Relaxed point defects in MgMo2O7 (P21/c)

Each is one defect in a periodic cell, named by the atoms that it adds and removes. Nearby atoms may have rearranged, and its site needn't be the most stable one. Unless it was free, the lattice is the bulk crystal's, which may come from another functional.

One interstitial C atom (CMg8Mo16O56), relaxed in r2SCAN with the lattice free:
81
Lattice="8.1225 5.7056 -0.0142 -8.167 5.7689 -0.0083 1.6443 17.1771 13.6256" pbc="T T T"
O 0.633 7.818 0.816
O 0.726 2.088 0.911
O -2.115 5.073 1.088
O -2.169 10.826 1.058
Mg -0.704 3.569 1.247
O -2.249 7.877 1.237
O 5.929 7.86 1.217
Mg -0.77 9.309 1.179
O 0.733 10.714 1.25
O 0.758 4.999 1.356
O 3.377 6.446 1.384
O -4.755 6.414 1.491
Mo 1.507 6.527 1.683
Mo 1.492 12.199 1.711
Mo 5.193 6.418 1.814
Mo -2.927 6.418 1.863
O -0.636 9.235 3.202
O 1.3 6.83 3.341
O 7.43 9.15 3.286
O -4.663 9.538 3.435
O 3.603 9.56 3.406
O 1.21 12.398 3.375
O -2.714 12.12 3.513
O 5.511 12.066 3.547
Mo -0.358 9.35 4.903
Mo -0.437 15.059 4.969
Mo 3.331 9.326 5.067
Mo 3.257 15.009 5.09
O 1.462 9.36 5.336
O 1.365 14.987 5.344
O -1.069 10.823 5.456
Mg -2.649 12.135 5.524
O 4.013 13.496 5.459
O -4.153 13.555 5.468
O -1.035 16.577 5.51
Mg 5.575 12.188 5.574
O 6.943 13.73 5.682
O -1.354 13.794 5.845
O 4.23 10.616 5.917
O 4.134 16.344 5.872
O -2.534 12.159 7.595
O -2.564 18.037 7.659
O 2.881 14.888 7.797
O -5.261 14.895 7.902
O 2.7 12.055 8.038
Mg 4.212 16.417 8.022
Mg -3.959 16.507 8.029
O 0.283 13.594 8.063
Mo -1.693 13.696 8.052
O 5.772 15.073 8.145
O -2.287 15.319 8.107
O 2.683 17.811 8.066
O 0.189 19.317 8.247
Mo -1.683 19.318 8.537
Mo 2.011 13.556 8.577
Mo 2.01 19.282 8.666
C 6.158 19.205 10.007
O -3.896 16.524 10.068
O 4.289 16.557 10.076
O -1.954 19.06 10.196
O 2.169 13.671 10.31
O 0.261 16.248 10.256
O 0.214 21.789 10.266
O 2.278 19.355 10.375
O 6.058 19.132 11.152
Mo -3.681 22.176 11.78
Mo 4.462 22.209 11.766
Mo 0.027 16.443 11.922
Mo 0 22.061 11.927
O -1.871 22.094 12.224
O 6.277 22.247 12.189
O -4.446 20.729 12.319
O 0.708 23.602 12.277
Mg 2.178 25.031 12.298
O 0.818 17.916 12.369
Mg 2.328 19.299 12.412
O 3.786 20.745 12.388
O 3.601 23.543 12.498
O 3.7 17.76 12.577
O 0.788 26.535 12.701
O 0.906 20.776 12.774
